Relaxed surfaces of Mo3C2 (Pmn21)

Miller indices refer to the conventional cell with roughly a = 3.0 Å, b = 7.6 Å, c = 5.1 Å. A slab's termination, or an adsorbate's site, needn't be the most stable one. Unless it was free, the lattice is the bulk crystal's, which may come from another functional.

A (011) slab (24 C and 36 Mo atoms), relaxed in r2SCAN with the first 24 atoms held:
60
Lattice="5.8963 0 0 0 9.2631 0 0 0 27.3958" pbc="T T F"
Mo 1.474 2.52 11.442
Mo 4.422 2.52 11.442
C 0 0.848 11.562
C 2.948 0.848 11.562
Mo 1.474 0.221 13.038
Mo 4.422 0.221 13.038
Mo 1.474 6.595 12.996
Mo 4.422 6.595 12.996
C 1.474 2.434 13.588
C 4.422 2.434 13.588
Mo 0 4.037 13.58
Mo 2.948 4.037 13.58
C 0 6.018 14.35
C 2.948 6.018 14.35
Mo 0 1.677 15.084
Mo 2.948 1.677 15.084
C 1.474 0.166 15.162
C 4.422 0.166 15.162
Mo 0 7.957 15.172
Mo 2.948 7.957 15.172
Mo 1.474 5.362 15.714
Mo 4.422 5.362 15.714
C 0 3.69 15.834
C 2.948 3.69 15.834
C 0 5.443 8.39
Mo 1.433 3.851 8.776
Mo 4.463 3.851 8.776
Mo 1.56 6.797 8.902
Mo 4.336 6.797 8.902
Mo 0 1.077 9.421
Mo 2.948 1.082 9.433
C 1.464 8.808 9.406
C 4.432 8.808 9.406
C 0 3.043 9.98
C 2.948 3.056 9.974
Mo 0 5.049 10.749
Mo 2.948 5.03 10.754
C 1.475 6.527 10.903
C 4.422 6.527 10.903
Mo 0 8.078 10.936
Mo 2.948 8.085 10.965
Mo 1.464 0.26 17.289
Mo 4.433 0.26 17.289
Mo 1.47 3.103 17.371
Mo 4.426 3.103 17.371
Mo 0 6.929 17.709
C 1.482 5.317 17.839
C 4.414 5.317 17.839
Mo 2.948 6.955 17.782
C 0 8.891 18.643
C 2.948 8.971 18.654
Mo 0 4.561 19.271
Mo 0 1.684 19.389
Mo 2.948 1.663 19.413
Mo 2.948 4.659 19.367
C 1.486 3.122 19.613
C 4.411 3.122 19.613
Mo 1.522 8.176 19.831
Mo 4.374 8.176 19.831
C 2.948 6.616 19.984

A (011) slab (12 C and 18 Mo atoms), relaxed in r2SCAN with the first 10 atoms held:
30
Lattice="2.9481 0 0 0 9.2631 0 0 0 25.9617" pbc="T T F"
Mo 1.474 3.753 11.562
Mo 1.474 6.642 11.604
Mo 0 1.195 12.146
C 1.474 8.855 12.154
C 0 3.176 12.916
Mo 0 5.115 13.738
C 1.474 6.587 13.728
Mo 0 8.098 13.65
Mo 1.474 2.52 14.28
C 0 0.848 14.4
Mo 1.474 1.076 7.339
Mo 1.474 3.89 7.493
C 1.474 5.952 7.974
Mo 0 7.509 7.978
C 0 0.246 8.499
Mo 0 2.211 9.358
C 1.474 3.702 9.483
Mo 0 5.255 9.505
Mo 1.474 8.96 9.978
C 0 7.3 10.115
Mo 1.474 0.248 15.932
Mo 1.474 6.664 15.857
C 1.474 2.436 16.388
Mo 0 4.095 16.395
C 0 6.117 17.212
Mo 0 1.751 17.897
Mo 0 8.084 17.986
C 1.474 0.247 18.175
Mo 1.474 5.294 18.421
C 0 3.719 18.496

A (111) slab (40 C and 60 Mo atoms), relaxed in r2SCAN with the first 36 atoms held:
100
Lattice="8.2564 0 0 -2.1054 11.6466 0 0 0 26.6497" pbc="T T F"
C 3.666 5.148 11.3
C 2.613 10.972 11.3
Mo 3.042 0.48 11.744
Mo 0.217 1.584 11.717
Mo 1.989 6.303 11.744
Mo -0.835 7.408 11.717
Mo 2.583 3.404 11.767
Mo -0.236 4.461 11.768
Mo 1.53 9.227 11.767
Mo -1.288 10.284 11.768
C 6.585 2.717 12.08
C 6.244 5.663 12.143
C 5.532 8.541 12.08
C 5.191 11.486 12.143
C 0.906 3.135 12.975
C -0.146 8.959 12.975
Mo 4.808 2.365 13.289
Mo 4.355 5.339 13.288
Mo 3.755 8.189 13.289
Mo 3.302 11.162 13.288
C 3.666 0.627 13.727
C 2.613 6.451 13.727
Mo 7.421 2.887 14.144
Mo 6.368 8.71 14.144
Mo 1.989 1.782 14.171
Mo 1.53 4.706 14.193
Mo 6.968 5.763 14.194
Mo 0.937 7.606 14.171
Mo 0.477 10.529 14.193
Mo 5.915 11.586 14.194
C 5.532 4.02 14.507
C 4.479 9.843 14.507
C 6.244 1.141 14.569
C 5.191 6.965 14.569
C -0.146 4.438 15.401
C -1.199 10.261 15.401
C 3.091 0.505 8.259
C -0.138 1.529 8.331
C 2.038 6.329 8.259
C -1.19 7.352 8.331
Mo 6.396 2.78 8.624
C 4.586 3.847 8.629
Mo 5.851 5.557 8.626
Mo 5.343 8.603 8.624
C 3.533 9.67 8.629
Mo 4.798 11.38 8.626
Mo 1.331 0.274 9.339
Mo 3.656 2.056 9.262
Mo 2.976 4.915 9.302
Mo 0.278 6.097 9.339
Mo 2.604 7.879 9.262
Mo 1.924 10.738 9.302
Mo 0.806 3.19 9.468
Mo -0.246 9.014 9.468
C 7.249 4.379 9.641
C 6.196 10.202 9.641
C 7.611 1.439 9.758
C 6.558 7.263 9.758
C 2.004 1.839 10.53
C 0.951 7.663 10.53
Mo 5.832 1.063 10.827
Mo 4.78 6.886 10.827
Mo 5.401 4.047 10.873
Mo 4.348 9.87 10.873
Mo 4.347 0.812 15.69
Mo 3.743 3.66 15.744
Mo 3.294 6.635 15.69
Mo 2.691 9.483 15.744
C 2.583 1.936 16.167
C 1.53 7.759 16.167
Mo 6.949 1.179 16.636
Mo 6.385 4.191 16.558
Mo 5.897 7.003 16.636
Mo 5.333 10.014 16.558
Mo 1.571 0.186 16.677
Mo 0.886 3.089 16.705
Mo 0.518 6.01 16.677
Mo -0.166 8.912 16.705
C 4.478 5.298 16.933
C 3.425 11.121 16.933
C 5.184 2.464 16.988
C 4.131 8.287 16.988
C 7.05 5.715 17.899
C 5.997 11.538 17.899
Mo 3.306 2.142 18.132
Mo 2.604 5.089 18.112
Mo 2.253 7.965 18.132
Mo 1.551 10.912 18.112
Mo 0.327 1.656 18.833
C 1.743 3.304 18.844
Mo -0.726 7.48 18.833
C 0.69 9.127 18.844
Mo 5.987 2.392 18.896
Mo -0.164 4.25 18.873
Mo 5.2 5.454 18.851
Mo 4.934 8.215 18.896
Mo -1.216 10.074 18.873
Mo 4.147 11.277 18.851
C 4.584 0.832 19.181
C 3.531 6.655 19.181

A (120) slab (20 C and 30 Mo atoms), relaxed in r2SCAN:
50
Lattice="5.131 0 0 0 9.7079 0 0 0 25.7142" pbc="T T F"
Mo 2.535 5.641 7.613
C 1.753 3.77 7.718
C 4.406 6.53 7.76
Mo 3.489 8.504 7.846
Mo 2.477 1.749 8.071
C 1.678 9.46 8.147
Mo 5.077 4.612 8.507
Mo 0.919 7.541 8.68
C 4.196 2.586 8.83
Mo 5.072 0.656 9.082
Mo 2.564 3.895 9.688
Mo 3.491 6.723 9.857
C 1.689 1.855 9.984
Mo 2.502 9.528 10.25
C 4.303 4.833 10.408
C 1.72 7.607 10.6
Mo 5.073 2.872 10.794
Mo 0.924 5.745 11.034
C 4.256 0.837 11.064
Mo 0.006 8.595 11.374
Mo 2.57 2.016 12.014
Mo 3.504 4.904 12.311
C 1.688 0.08 12.357
Mo 2.508 7.736 12.591
C 4.29 3.016 12.75
C 1.724 5.796 12.964
Mo 5.074 1.077 13.124
Mo 0.939 3.909 13.403
C 4.254 8.733 13.357
Mo 0.005 6.796 13.701
Mo 2.571 0.218 14.34
Mo 3.489 3.068 14.681
C 1.69 7.976 14.651
Mo 2.507 5.941 14.92
C 4.286 1.206 15.114
C 1.737 3.98 15.307
Mo 5.068 8.993 15.464
C 4.255 6.958 15.73
Mo 0.926 2.089 15.857
Mo 5.129 4.917 16.026
Mo 2.507 8.156 16.632
C 1.63 6.226 16.884
Mo 3.485 1.271 17.034
Mo 2.512 4.2 17.207
Mo 5.043 7.064 17.644
C 4.243 9.06 17.567
Mo 0.923 0.308 17.868
C 1.84 2.283 17.954
C 4.318 5.043 17.996
Mo 5.1 3.172 18.102

A (110) slab (16 C and 24 Mo atoms), relaxed in r2SCAN:
40
Lattice="5.131 0 0 0 8.2564 0 0 0 25.1893" pbc="T T F"
Mo 2.554 7.515 7.522
C 4.122 0.386 7.926
Mo 3.427 4.781 8.045
C 1.56 5.733 8.018
Mo 2.685 1.863 8.485
C 4.4 3.044 8.547
Mo 5.043 6.93 8.674
Mo 0.928 4.118 9.115
C 1.661 0.047 9.196
Mo 5.114 1.312 9.589
Mo 2.498 6.458 10.046
Mo 3.481 3.652 10.489
C 4.258 7.625 10.544
Mo 2.598 0.821 11.031
C 1.727 4.706 10.954
Mo 0.024 5.871 11.384
C 4.334 1.989 11.454
Mo 0.932 3.057 11.911
C 1.706 7.303 11.963
Mo 5.095 0.236 12.371
Mo 2.529 5.389 12.818
C 4.272 6.578 13.227
Mo 3.497 2.568 13.278
C 1.768 3.635 13.736
Mo 2.59 8.01 13.805
C 4.293 0.919 14.235
Mo 0.033 4.804 14.158
C 1.692 6.256 14.645
Mo 0.915 1.973 14.7
Mo 5.064 7.423 15.143
Mo 2.549 4.313 15.6
C 4.227 5.578 15.993
Mo 3.494 1.507 16.074
Mo 2.477 6.951 16.516
C 1.835 2.581 16.642
Mo 0.119 3.761 16.705
Mo 0.862 0.844 17.144
C 4.126 8.148 17.172
C 1.557 5.238 17.263
Mo 5.12 6.366 17.667

A (001) slab (12 C and 18 Mo atoms), relaxed in r2SCAN with the first 10 atoms held:
30
Lattice="2.9481 0 0 0 7.7121 0 0 0 29.0426" pbc="T T F"
Mo 1.474 3.892 12.421
C 0 2.661 13.229
C 0 7.613 13.174
Mo 1.474 1.36 14.001
Mo 1.474 6.274 14.056
Mo 0 3.82 14.987
C 1.474 0.099 15.74
C 1.474 5.051 15.794
Mo 0 1.438 16.622
Mo 0 6.353 16.566
Mo 1.474 3.942 7.495
C 0 2.681 7.948
C 0 7.558 8.377
Mo 1.474 1.299 8.804
Mo 1.474 6.242 8.944
Mo 0 3.761 9.839
C 1.474 0.132 10.659
C 1.474 5.026 10.659
Mo 0 1.443 11.469
Mo 0 6.342 11.46
Mo 1.474 3.919 17.591
C 0 7.587 18.298
C 0 2.692 18.386
Mo 1.474 1.337 19.113
Mo 1.474 6.255 19.187
Mo 0 3.731 20.266
C 1.474 0.093 20.852
C 1.474 4.942 21.093
Mo 0 1.439 21.518
Mo 0 6.31 21.53

A (012) slab (20 C and 30 Mo atoms), relaxed in r2SCAN with the first 19 atoms held:
50
Lattice="2.9481 0 0 0 16.2553 0 0 0 25.9949" pbc="T T F"
Mo 0 7.629 10.969
Mo 1.474 15.699 11.046
C 0 12.01 11.402
C 1.474 1.434 12.159
C 0 9.373 12.221
Mo 1.474 11.019 12.545
Mo 0 2.983 12.573
Mo 1.474 5.605 12.681
Mo 0 13.665 12.704
C 1.474 15.088 13.082
Mo 0 0.311 13.403
Mo 1.474 8.381 13.481
C 0 4.692 13.836
C 1.474 10.371 14.593
C 0 2.056 14.656
Mo 1.474 3.701 14.979
Mo 0 11.92 15.007
Mo 0 6.347 15.138
Mo 1.474 14.542 15.115
C 1.474 16.106 7.6
C 0 7.899 7.65
Mo 0 1.212 7.828
Mo 1.474 9.373 7.787
Mo 1.474 4.081 7.896
Mo 0 11.863 7.991
C 1.474 13.288 8.065
Mo 1.474 6.724 8.548
Mo 0 14.807 8.473
C 0 3.068 8.869
C 1.474 8.813 9.745
C 0 0.422 9.804
Mo 1.474 2.087 10.101
Mo 0 10.338 10.126
Mo 1.474 12.914 10.214
Mo 0 4.686 10.254
C 1.474 6.145 10.614
C 1.474 7.77 15.566
Mo 1.474 0.891 15.775
Mo 0 9.287 15.827
C 0 13.676 16.307
C 0 11.023 17.095
Mo 0 4.851 17.322
Mo 1.474 12.648 17.319
Mo 0 15.393 17.536
C 1.474 3.499 17.584
Mo 0 2 17.728
Mo 1.474 7.385 17.686
C 1.474 0.474 18
Mo 1.474 10.015 18.163
C 0 6.452 18.558

A (101) slab (20 C and 30 Mo atoms), relaxed in r2SCAN with the first 20 atoms held:
50
Lattice="5.9177 0 0 0 7.7121 0 0 0 27.334" pbc="T T F"
Mo 1.486 1.438 11.537
Mo 4.397 1.36 11.509
Mo 4.445 6.274 11.537
Mo 1.438 6.353 11.509
C 5.905 0.099 12.375
C 2.994 2.661 12.402
C 0.035 5.051 12.402
C 2.946 7.613 12.375
Mo 4.518 3.82 13.278
Mo 1.559 3.892 13.278
Mo 0.018 1.438 14.093
Mo 2.929 1.36 14.065
Mo 2.976 6.274 14.093
Mo 5.887 6.353 14.065
C 4.436 0.099 14.932
C 1.478 7.613 14.932
C 1.525 2.661 14.959
C 4.484 5.051 14.959
Mo 3.049 3.82 15.834
Mo 0.09 3.892 15.834
C 0.016 2.743 7.439
C 2.975 4.969 7.439
Mo 1.569 3.824 8.18
Mo 4.528 3.888 8.18
Mo 5.88 1.438 9.015
Mo 2.921 6.274 9.015
Mo 2.867 1.523 9.18
Mo 5.825 6.189 9.18
C 1.435 0.035 9.648
C 4.394 7.677 9.648
C 4.461 2.702 9.854
C 1.502 5.011 9.854
Mo 0.038 3.827 10.745
Mo 2.997 3.885 10.745
Mo 1.473 1.365 16.611
Mo 4.48 1.452 16.642
Mo 1.522 6.26 16.642
Mo 4.432 6.347 16.611
C 2.982 0.092 17.458
C 0.065 2.69 17.528
C 3.024 5.022 17.528
C 0.024 7.62 17.458
Mo 1.571 3.832 18.389
Mo 4.53 3.88 18.389
Mo 0.02 1.303 19.086
Mo 2.996 1.405 19.126
Mo 0.038 6.308 19.126
Mo 2.979 6.409 19.086
C 1.513 0.014 19.693
C 4.472 7.698 19.693
